Relaxed crystal structures

Cu3UO6 (R-3), relaxed in r2SCAN+U:
{"group": "R-3", "cell": {"a": 7.144, "c": 8.142}, "sites": [["U", "3a", 0, 0, 0], ["Cu", "9e", 0.5, 0, 0], ["O", "18f", 0.233, 0.9515, 0.1205]]}

NiUO4 (I-4m2), relaxed in r2SCAN+U:
{"group": "I-4m2", "cell": {"a": 4.263, "c": 9.171}, "sites": [["U", "2a", 0, 0, 0], ["Ni", "2c", 0, 0.5, 0.25], ["O", "4e", 0, 0, 0.2128], ["O", "4f", 0, 0.5, 0.0304]]}

Ca2CuUO6 (P2/m), relaxed in r2SCAN+U:
{"group": "P2/m", "cell": {"a": 3.861, "b": 3.737, "c": 8.579, "beta": 94.23}, "sites": [["U", "1a", 0, 0, 0], ["Cu", "1c", 0, 0, 0.5], ["Ca", "2n", 0.4684, 0.5, 0.3133], ["O", "2m", 0.4221, 0, 0.1425], ["O", "2n", 0.9311, 0.5, 0.139], ["O", "1f", 0, 0.5, 0.5], ["O", "1g", 0.5, 0, 0.5]]}

Sr2CuUO6 (P2/m), relaxed in r2SCAN+U:
{"group": "P2/m", "cell": {"a": 3.99, "b": 3.771, "c": 9.161, "beta": 94.58}, "sites": [["U", "1a", 0, 0, 0], ["Cu", "1c", 0, 0, 0.5], ["Sr", "2n", 0.4649, 0.5, 0.3094], ["O", "2m", 0.4035, 0, 0.1319], ["O", "2n", 0.9221, 0.5, 0.1298], ["O", "1f", 0, 0.5, 0.5], ["O", "1g", 0.5, 0, 0.5]]}

Sr2CuUO6 (P4/mmm), relaxed in r2SCAN+U:
{"group": "P4/mmm", "cell": {"a": 4.119, "c": 8.683}, "sites": [["Sr", "2g", 0, 0, 0.1856], ["Cu", "1c", 0.5, 0.5, 0], ["U", "1d", 0.5, 0.5, 0.5], ["O", "2e", 0, 0.5, 0.5], ["O", "2f", 0, 0.5, 0], ["O", "2h", 0.5, 0.5, 0.2715]]}

Sr2NiUO6 (R-3), relaxed in r2SCAN+U:
{"group": "R-3", "cell": {"a": 5.821, "c": 13.931}, "sites": [["Ni", "3a", 0, 0, 0], ["U", "3b", 0, 0, 0.5], ["Sr", "6c", 0, 0, 0.2467], ["O", "18f", 0.2317, 0.3334, 0.0834]]}
